Relaxed structures: amorphous Al89Ti11 oxide

A learned potential made each cell by melting and quenching, and DFT then relaxed it at 0 K.

A cell of the glass, with its volume free (Al34O59Ti4), relaxed in r2SCAN+rVV10:
97
Lattice="9.9327 0 0 0 9.9327 0 0 0 9.9327" pbc="T T T"
O 8.649 1.215 0.01
O 3.09 5.709 0.106
O 5.815 9.667 0.101
Al 8.868 4.876 0.446
O 4.474 2.132 0.472
Al 4.725 6.393 0.497
Al 1.61 6.511 0.901
O 2.516 8.308 0.87
O 7.574 8.316 1.021
O 7.802 3.35 1.096
O 5.433 4.834 1.118
O 0.586 4.981 1.128
Al 0.98 9.156 1.569
O 1.98 1.05 1.653
Al 8.599 1.644 1.742
O 4.955 7.627 1.694
O 0.258 7.474 1.845
O 7.986 5.734 1.92
Al 6.172 9.219 1.883
Al 6.83 4.436 2.23
Ti 3.706 1.986 2.307
Al 8.363 7.437 2.311
O 4.417 0.112 2.55
O 9.544 0.126 2.53
O 7.086 0.928 2.47
O 2.649 3.691 2.475
Al 3.474 8.275 2.466
Al 0.861 4.062 2.599
O 2.58 6.501 2.634
O 0.033 2.521 2.69
O 5.056 2.71 3.157
Al 3.436 5.065 3.239
O 1.857 8.917 3.233
Al 1.104 1.076 3.303
O 6.911 8.241 3.355
O 7.292 3.583 3.723
O 5.126 5.519 3.692
Al 1.085 7.172 3.653
Al 6.503 1.882 3.868
O 0.637 5.256 3.919
O 9.333 7.855 4.048
O 2.76 1.444 4.055
O 4.273 8.196 4.169
Al 5.749 7.185 4.251
Al 8.792 9.711 4.27
Al 3.984 0.011 4.446
O 0.332 0.694 4.919
O 7.293 6.163 4.909
O 5.546 0.76 5.025
O 7.915 1.397 4.969
O 3.11 4.741 4.983
Al 7.409 4.442 5.233
Al 4.714 5.095 5.448
O 1.709 6.958 5.352
O 1.003 3.081 5.475
Al 8.454 7.323 5.495
Al 1.454 5.041 5.565
O 7.948 8.991 5.744
O 2.923 9.762 5.905
O 5.859 3.893 5.988
Ti 2.17 1.613 6.059
Ti 9.409 2.112 6.067
O 5.11 6.647 6.063
O 8.66 3.926 6.324
Al 2.146 8.26 6.408
Ti 6.691 0.348 6.524
O 3.513 2.527 6.568
O 9.298 6.515 6.745
Al 5.096 3.001 7.325
O 0.639 1.42 7.406
O 1.313 4.912 7.403
O 8.103 1.38 7.512
O 0.834 8.753 7.486
O 6.059 8.832 7.467
Al 4.931 7.495 7.551
O 5.422 1.284 7.679
Al 9.387 4.935 7.698
O 3.241 7.81 7.773
O 4.17 4.196 8.342
Al 9.606 7.447 8.28
Al 9.439 0.296 8.503
O 8.44 8.751 8.51
O 6.387 3.292 8.698
Al 2.439 4.49 8.772
O 9.194 3.705 8.936
O 3.058 0.306 8.962
O 8.683 6.05 9.042
Al 2.107 8.615 9.001
Al 7.916 2.557 9.087
O 5.685 6.971 9.067
Al 4.715 0.753 9.219
O 1.076 7.113 9.257
Al 6.893 8.402 9.313
O 1.96 3.006 9.473
Al 1.894 1.365 9.813
Al 5.088 3.675 9.796
O 0.771 9.824 9.769

A cell of the glass, with its volume free (Al34O59Ti4), relaxed in r2SCAN+rVV10:
97
Lattice="10.0619 0 0 0 10.0619 0 0 0 10.0619" pbc="T T T"
Al 3.066 7.627 0.004
Al 8.678 9.006 0.062
O 5.192 0.842 0.276
O 6.704 2.854 0.315
Al 8.316 2.183 0.357
Al 1.493 4.969 0.549
O 7.092 8.411 0.602
O 1.63 3.133 0.697
O 7.87 5.339 0.73
Al 6.266 4.528 0.919
Al 1.518 9.743 0.901
O 9.982 8.917 1.292
O 2.782 8.579 1.457
O 4.633 3.514 1.688
Al 4.826 1.702 1.837
O 5.4 6.127 1.815
O 0.176 4.693 1.928
O 8.9 2.398 2.039
Al 0.651 2.753 2.112
O 0.949 0.891 2.171
O 2.4 5.421 2.21
O 5.278 9 2.239
Ti 6.528 7.554 2.25
Al 8.566 5.203 2.433
O 3.43 1.025 2.636
Ti 4.09 5.01 2.585
O 7.044 4.235 2.689
O 8.209 6.895 2.845
O 6.227 1.476 2.933
Al 3.614 9.297 2.935
Al 9.811 9.61 3.069
Al 7.538 2.646 3.215
O 8.03 9.522 3.309
O 1.687 3.215 3.569
Al 1.125 5.064 3.588
Al 1.793 0.964 3.839
O 2.099 9.207 3.899
Ti 6.276 9.843 3.977
O 9.409 4.841 4.134
O 6.407 7.903 4.142
O 0.052 0.784 4.417
O 4.051 4.791 4.36
O 1.888 6.404 4.529
Al 8.231 7.786 4.478
O 9.939 8.347 4.501
O 4.487 9.651 4.517
O 7.739 2.878 4.933
Al 3.049 3.176 4.978
O 2.559 1.487 5.3
Al 1.661 8.034 5.272
O 6.29 0.731 5.642
O 4.623 2.56 5.599
Ti 8.379 4.657 5.706
Al 3.278 5.862 5.736
O 8.251 6.499 5.718
Al 4.15 0.811 5.769
Al 9.678 9.873 5.846
O 2.202 4.35 5.919
Al 6.306 2.692 6.026
O 3.373 7.608 6.193
O 8.091 8.937 6.173
O 6.593 4.421 6.365
O 1.082 9.228 6.639
O 9.684 3.879 6.834
O 8.897 1.043 6.949
O 0.888 6.47 7.041
Al 7.255 0.379 7.132
Al 1.125 4.764 7.172
O 4.208 5.332 7.226
O 6.03 7.23 7.155
Al 7.816 7.452 7.267
O 3.749 9.993 7.28
Al 4.628 8.334 7.386
O 6.522 2.035 7.708
Al 6.002 5.512 7.664
Al 9.693 2.336 7.766
O 1.254 1.696 7.87
Al 2.033 10.03 7.974
O 7.858 5.762 8.073
O 6.314 9.475 8.214
Al 0.497 7.291 8.495
O 1.941 4.16 8.588
O 8.993 8.113 8.594
Al 3.751 4.678 8.798
O 3.96 2.851 8.981
O 1.726 8.388 9.112
Al 5.566 2.171 9.165
Al 2.229 2.405 9.241
O 9.137 3.251 9.244
O 4.471 8.166 9.234
O 5.513 4.924 9.325
Al 8.772 5.048 9.358
O 0.251 5.9 9.622
O 2.271 0.647 9.714
O 8.533 0.628 9.77
O 2.979 5.891 9.949
Al 5.719 9.275 9.862
